Relaxed surfaces of PtNiS2 (I4122)

Miller indices refer to the conventional cell with roughly a = 4.8 Å, c = 11.9 Å. A slab's termination, or an adsorbate's site, needn't be the most stable one. Unless it was free, the lattice is the bulk crystal's, which may come from another functional.

A (112) slab (8 Ni, 8 Pt and 16 S atoms), relaxed in r2SCAN:
32
Lattice="6.7842 0 0 0 6.8728 0 0 0 24.6462" pbc="T T F"
S 3.309 1.98 7.336
S 0.108 2.063 7.262
Pt 0.183 6.829 8.009
Ni 3.159 0.021 8.092
Ni 1.718 3.253 8.148
Pt 5.094 3.284 8.057
S 3.326 4.707 8.583
S 0.087 4.622 8.708
S 3.453 0.511 10.112
S 6.725 0.438 10.18
Ni 5.093 1.852 10.675
Pt 1.693 1.808 10.78
Ni 0.005 5.207 10.847
Pt 3.393 5.225 10.856
S 6.721 3.118 11.507
S 3.456 3.051 11.609
S 0.064 5.672 13.037
S 3.329 5.605 13.139
Pt 0.001 3.498 13.79
Ni 3.397 3.516 13.799
Pt 5.085 0.042 13.866
Ni 1.701 6.871 13.971
S 0.06 1.34 14.534
S 3.333 1.412 14.466
S 3.479 4.101 15.938
S 6.718 4.016 16.064
Ni 5.11 5.47 16.498
Ni 6.551 1.829 16.554
Pt 3.575 1.894 16.637
Pt 1.702 5.439 16.589
S 6.701 6.743 17.311
S 3.5 6.66 17.384

A (114) slab (20 Ni, 20 Pt and 40 S atoms), relaxed in r2SCAN:
80
Lattice="6.7842 0 0 0 18.0836 0 0 0 25.4322" pbc="T T F"
S 3.228 4.698 7.357
S 3.446 17.864 8.132
Pt 4.764 3.393 8.248
S 0.201 4.09 8.216
S 6.158 13.494 8.243
S 6.635 17.774 8.186
Pt 0.288 6.444 8.339
S 0.145 8.685 8.308
S 3.307 8.668 8.338
S 4.001 13.338 8.319
Ni 2.17 3.223 8.363
Ni 3.036 6.57 8.384
Pt 3.638 15.633 8.393
Ni 6.322 15.679 8.496
Pt 1.652 0.715 9.278
Ni 5.055 0.717 9.33
Ni 1.734 9.705 9.431
Pt 5.119 9.578 9.462
S 6.702 1.715 10.418
Ni 6.756 3.941 10.437
S 3.525 6.157 10.427
S 3.406 10.793 10.426
S 3.4 1.576 10.524
Pt 3.527 3.864 10.514
S 0.001 6.129 10.53
S 0.06 10.695 10.514
Ni 3.661 13.027 10.508
Pt 6.631 13.029 10.507
S 6.773 15.307 10.532
S 3.306 15.187 10.571
Ni 5.16 7.304 11.44
Pt 1.77 7.145 11.592
Ni 1.636 16.222 11.624
Pt 5.016 16.303 11.613
S 0.012 3.702 12.648
S 0.021 8.248 12.65
Pt 0.017 1.406 12.716
Ni 3.199 1.406 12.716
S 3.23 3.605 12.749
S 3.524 8.145 12.713
Ni 0.088 10.448 12.716
Pt 3.412 10.448 12.716
S 3.524 12.752 12.719
S 3.23 17.291 12.684
S 0.021 12.649 12.782
S 0.012 17.194 12.784
Pt 5.016 4.593 13.819
Ni 1.636 4.674 13.808
Pt 1.77 13.751 13.84
Ni 5.16 13.592 13.992
S 3.4 1.236 14.908
S 6.773 5.59 14.9
S 3.306 5.709 14.861
Ni 3.661 7.869 14.924
Pt 6.631 7.868 14.925
S 0.06 10.202 14.918
S 0.001 14.767 14.902
Pt 3.527 17.033 14.919
S 6.702 1.098 15.014
S 3.406 10.104 15.006
S 3.525 14.739 15.005
Ni 6.756 16.955 14.995
Ni 1.734 11.191 16.001
Pt 5.119 11.319 15.97
Ni 5.055 2.096 16.102
Pt 1.652 2.098 16.154
Ni 6.322 5.217 16.936
Pt 3.638 5.263 17.039
Ni 3.036 14.327 17.049
S 4.001 7.559 17.113
S 0.145 12.211 17.124
S 3.307 12.228 17.095
Pt 0.288 14.453 17.093
Ni 2.17 17.673 17.069
S 6.635 3.122 17.246
S 6.158 7.403 17.19
S 0.201 16.807 17.216
Pt 4.764 17.503 17.184
S 3.446 3.032 17.3
S 3.228 16.199 18.075

A (102) slab (12 Ni, 12 Pt and 24 S atoms), relaxed in r2SCAN:
48
Lattice="4.7972 0 0 0 15.3286 0 0 0 23.7008" pbc="T T F"
S 3.776 1.911 7.157
S 1.235 13.275 7.224
S 0.946 5.677 7.266
S 3.667 9.381 7.36
Pt 4.702 15.177 7.403
Pt 0.209 11.273 7.539
Ni 0.197 3.703 7.616
Ni 4.524 7.464 7.75
Pt 2.333 2.36 8.941
Ni 2.513 13.858 8.929
Pt 2.452 6.225 8.98
Ni 2.304 10.058 8.966
S 1.255 0.319 9.098
S 3.608 4.241 9.103
S 1.24 8.147 9.065
S 3.497 11.896 9.064
S 3.602 14.293 10.838
Ni 0.086 0.76 10.929
S 1.094 2.736 10.874
Ni 4.671 4.593 10.995
S 3.601 6.536 10.997
Pt 0.095 8.455 11.031
S 1.291 10.424 10.966
Pt 4.723 12.279 10.977
S 3.69 1.231 12.735
Pt 2.493 3.199 12.67
S 1.202 5.118 12.703
Ni 2.272 7.061 12.706
Pt 2.325 14.704 12.724
S 3.493 8.919 12.826
Ni 2.485 10.894 12.772
S 1.203 12.69 12.863
S 3.638 3.508 14.636
S 1.21 7.414 14.598
S 3.653 11.335 14.603
S 1.098 15.087 14.637
Ni 4.703 1.596 14.734
Pt 0.053 5.429 14.721
Pt 4.731 9.295 14.759
Ni 0.114 13.125 14.772
Ni 2.125 4.19 15.951
Ni 2.595 7.951 16.085
Pt 2.607 0.381 16.162
S 1.268 2.273 16.341
Pt 2.303 11.806 16.297
S 3.344 5.978 16.435
S 1.378 9.744 16.544
S 3.633 13.708 16.477

A (116) slab (12 Ni, 12 Pt and 24 S atoms), relaxed in r2SCAN:
48
Lattice="6.7842 0 0 0 11.8019 0 0 0 23.7276" pbc="T T F"
S 6.245 7.112 7.147
S 4.082 7.053 7.174
Pt 3.722 9.205 7.844
Ni 6.392 9.159 7.929
S 6.64 11.28 7.915
S 3.424 11.434 7.872
S 3.15 4.318 8.007
Pt 4.607 2.794 8.649
S 6.745 3.695 8.74
Ni 1.971 2.875 8.934
Pt 1.632 0.219 9.226
Ni 3.652 6.114 9.16
Pt 6.678 6.066 9.216
Ni 5.036 0.194 9.251
S 0.152 8.29 9.817
S 3.462 8.212 9.872
S 6.656 0.876 10.53
S 3.402 0.658 10.685
Ni 6.697 3.074 10.894
Pt 3.518 2.912 11.026
Ni 1.801 8.949 11.141
S 3.562 5.217 11.208
Pt 5.205 8.993 11.16
S 0.028 5.2 11.314
S 3.42 9.732 12.414
S 0.17 9.714 12.52
Pt 1.813 5.938 12.568
Ni 5.193 5.982 12.587
Pt 0.126 0.218 12.702
Ni 3.305 0.056 12.834
S 0.01 2.472 13.043
S 3.264 2.254 13.197
S 3.544 6.642 13.911
S 0.07 6.72 13.856
Ni 1.644 2.935 14.477
Pt 5.024 2.911 14.502
Pt 3.286 8.866 14.511
Ni 0.26 8.818 14.568
Ni 5.363 0.255 14.794
S 3.352 11.237 14.987
Pt 1.215 0.335 15.079
S 6.542 10.613 15.72
S 3.248 3.652 15.812
Ni 3 5.772 15.799
S 0.032 3.498 15.855
Pt 0.33 5.727 15.884
S 2.853 7.82 16.581
S 0.69 7.879 16.553
